Relaxed crystal structures

TaSiN3 (P63/mmc), relaxed in r2SCAN:
{"group": "P6_3/mmc", "cell": {"a": 3.051, "c": 12.641}, "sites": [["Ta", "2a", 0, 0, 0], ["Si", "2c", "1/3", "2/3", 0.25], ["N", "2d", "1/3", "2/3", 0.75], ["N", "4f", "1/3", "2/3", 0.0889]]}

TaSiN3 (C2/c), relaxed in r2SCAN:
{"group": "C2/c", "cell": {"a": 9.592, "b": 8.852, "c": 5.154, "beta": 100.92}, "sites": [["Ta", "4e", 0, 0.8952, 0.25], ["Ta", "4e", 0, 0.2996, 0.25], ["Si", "8f", 0.301, 0.0877, 0.1991], ["N", "8f", 0.1165, 0.0939, 0.1297], ["N", "8f", 0.3827, 0.2394, 0.3793], ["N", "8f", 0.3596, 0.0692, 0.8967]]}

TaSiN3 (Pc), relaxed in r2SCAN:
{"group": "Pc", "cell": {"a": 4.914, "b": 9.428, "c": 5.111, "beta": 97.43}, "sites": [["Si", "2a", 0.2815, 0.0775, 0.155], ["Si", "2a", 0.772, 0.079, 0.8234], ["N", "2a", 0.6196, 0.042, 0.1073], ["N", "2a", 0.1198, 0.0439, 0.8466], ["N", "2a", 0.2376, 0.2521, 0.2459], ["N", "2a", 0.7241, 0.2562, 0.7558], ["Ta", "2a", 0.4813, 0.3762, 0.5036], ["Ta", "2a", 0.9833, 0.3917, 0.0065], ["N", "2a", 0.7343, 0.4548, 0.264], ["N", "2a", 0.2271, 0.4559, 0.7406]]}

TaSiN3 (Pca21), relaxed in r2SCAN:
{"group": "Pca2_1", "cell": {"a": 5.096, "b": 8.054, "c": 5.103}, "sites": [["Si", "4a", 0.4428, 0.0835, 0.28], ["N", "4a", 0.3668, 0.0777, 0.6263], ["N", "4a", 0.6446, 0.2465, 0.2751], ["Ta", "4a", 0.5644, 0.3816, 0.6288], ["N", "4a", 0.7336, 0.5526, 0.3865]]}

TaSiN3 (Pc), relaxed in r2SCAN:
{"group": "Pc", "cell": {"a": 7.398, "b": 9.36, "c": 5.155, "beta": 98.77}, "sites": [["Si", "2a", 0, 0.0762, 0], ["Si", "2a", 0.3344, 0.0786, 0.7845], ["Si", "2a", 0.6714, 0.0777, 0.5593], ["N", "2a", 0.2294, 0.0329, 0.0417], ["N", "2a", 0.5672, 0.0481, 0.8328], ["N", "2a", 0.8973, 0.0418, 0.6814], ["N", "2a", 0.9701, 0.2541, 0.0681], ["N", "2a", 0.2973, 0.2578, 0.7253], ["N", "2a", 0.645, 0.2501, 0.4336], ["Ta", "2a", 0.138, 0.3934, 0.8978], ["Ta", "2a", 0.4737, 0.3909, 0.5733], ["Ta", "2a", 0.8054, 0.3814, 0.2383], ["N", "2a", 0.3038, 0.4497, 0.2389], ["N", "2a", 0.6355, 0.4511, 0.9154], ["N", "2a", 0.9683, 0.4536, 0.5686]]}

TaSiN3 (Pc), relaxed in r2SCAN:
{"group": "Pc", "cell": {"a": 10.006, "b": 9.349, "c": 5.159, "beta": 102.89}, "sites": [["Si", "2a", 0, 0.0751, 0], ["Si", "2a", 0.2509, 0.0783, 0.4067], ["Si", "2a", 0.5018, 0.079, 0.8281], ["Si", "2a", 0.753, 0.0785, 0.252], ["N", "2a", 0.1711, 0.029, 0.0942], ["N", "2a", 0.4253, 0.0441, 0.5007], ["N", "2a", 0.6766, 0.0504, 0.9181], ["N", "2a", 0.9228, 0.0426, 0.2614], ["N", "2a", 0.977, 0.253, 0.9109], ["N", "2a", 0.2212, 0.2586, 0.4247], ["N", "2a", 0.4747, 0.2548, 0.903], ["N", "2a", 0.7336, 0.2494, 0.3738], ["Ta", "2a", 0.1003, 0.3945, 0.1661], ["Ta", "2a", 0.3512, 0.393, 0.6634], ["Ta", "2a", 0.6023, 0.3928, 0.1542], ["Ta", "2a", 0.8513, 0.382, 0.6548], ["N", "2a", 0.2254, 0.4487, 0.912], ["N", "2a", 0.4766, 0.4473, 0.4058], ["N", "2a", 0.7253, 0.4508, 0.8944], ["N", "2a", 0.9743, 0.4528, 0.4099]]}

TaSiN3 (Pmn21), relaxed in r2SCAN:
{"group": "Pmn2_1", "cell": {"a": 3.051, "b": 9.373, "c": 4.07}, "sites": [["Si", "2a", 0, 0.0811, 0], ["N", "2a", 0.5, 0.0524, 0.2038], ["N", "2a", 0, 0.2532, 0.8514], ["Ta", "2a", 0.5, 0.3936, 0.8251], ["N", "2a", 0.5, 0.4472, 0.3366]]}

TaSiN3 (Cc), relaxed in r2SCAN:
{"group": "Cc", "cell": {"a": 10.006, "b": 18.674, "c": 5.162, "beta": 102.9}, "sites": [["Si", "4a", 0, 0.0372, 0], ["Si", "4a", 0.2505, 0.0396, 0.4061], ["Si", "4a", 0.5004, 0.0398, 0.8263], ["Si", "4a", 0.7517, 0.0387, 0.2502], ["N", "4a", 0.1704, 0.013, 0.0965], ["N", "4a", 0.4247, 0.0221, 0.4993], ["N", "4a", 0.6754, 0.026, 0.916], ["N", "4a", 0.9217, 0.0212, 0.2599], ["N", "4a", 0.9802, 0.1263, 0.9101], ["N", "4a", 0.2229, 0.1303, 0.4188], ["N", "4a", 0.4706, 0.1277, 0.9], ["N", "4a", 0.731, 0.1236, 0.3751], ["Ta", "4a", 0.1042, 0.1986, 0.1581], ["Ta", "4a", 0.3493, 0.1986, 0.6581], ["Ta", "4a", 0.5961, 0.1952, 0.1561], ["Ta", "4a", 0.8509, 0.1887, 0.6525], ["N", "4a", 0.2255, 0.2285, 0.9053], ["N", "4a", 0.4738, 0.2259, 0.4034], ["N", "4a", 0.725, 0.2217, 0.8988], ["N", "4a", 0.9769, 0.224, 0.4102]]}

TaSiN3 (P21/c), relaxed in r2SCAN:
{"group": "P2_1/c", "cell": {"a": 10.009, "b": 18.679, "c": 5.164, "beta": 102.91}, "sites": [["Si", "4e", 0.3997, 0.2132, 0.6001], ["Si", "4e", 0.6508, 0.2107, 0.0068], ["Si", "4e", 0.9008, 0.2101, 0.4264], ["Si", "4e", 0.1514, 0.2109, 0.8492], ["N", "4e", 0.5701, 0.2372, 0.6975], ["N", "4e", 0.8248, 0.2284, 0.1002], ["N", "4e", 0.0756, 0.2244, 0.5154], ["N", "4e", 0.3216, 0.2282, 0.8608], ["N", "4e", 0.3794, 0.1244, 0.5066], ["N", "4e", 0.6243, 0.1199, 0.0184], ["N", "4e", 0.8719, 0.122, 0.4985], ["N", "4e", 0.1299, 0.1258, 0.9713], ["Ta", "4e", 0.5063, 0.0528, 0.7586], ["Ta", "4e", 0.7523, 0.0512, 0.2614], ["Ta", "4e", 0.9983, 0.0537, 0.7566], ["Ta", "4e", 0.2524, 0.0611, 0.2533], ["N", "4e", 0.6269, 0.0221, 0.5056], ["N", "4e", 0.8752, 0.0235, 1.003], ["N", "4e", 0.124, 0.0274, 0.492], ["N", "4e", 0.3758, 0.027, 0.0026]]}
